Relaxed surfaces of RuTeAs (P21/c)

Miller indices refer to the conventional cell with roughly a = 6.4 Å, b = 6.3 Å, c = 6.4 Å, beta = 113.0°. A slab's termination, or an adsorbate's site, needn't be the most stable one. Unless it was free, the lattice is the bulk crystal's, which may come from another functional.

A (100) slab (8 As, 8 Ru and 8 Te atoms), relaxed in r2SCAN+rVV10 with the first 12 atoms held:
24
Lattice="6.3144 0 0 0 6.4512 0 0 0 24.1371" pbc="T T F"
As 5.45 1.1 9.989
As 4.022 4.326 9.989
Ru 3.207 2.03 10.699
Ru 6.264 5.255 10.699
Te 0.811 2.876 11.122
Te 2.346 6.102 11.122
Te 3.968 2.881 13.015
Te 5.503 6.106 13.015
Ru 3.107 0.502 13.438
Ru 0.05 3.727 13.438
As 0.865 1.431 14.148
As 2.293 4.656 14.148
Te 5.51 2.72 7.151
Te 3.961 5.946 7.151
Ru 0.019 0.345 8.037
Ru 3.138 3.571 8.037
As 2.258 1.308 8.215
As 0.899 4.533 8.215
As 4.056 1.224 15.923
As 5.415 4.449 15.923
Ru 6.296 2.186 16.1
Ru 3.176 5.412 16.1
Te 2.353 3.037 16.986
Te 0.804 6.262 16.986
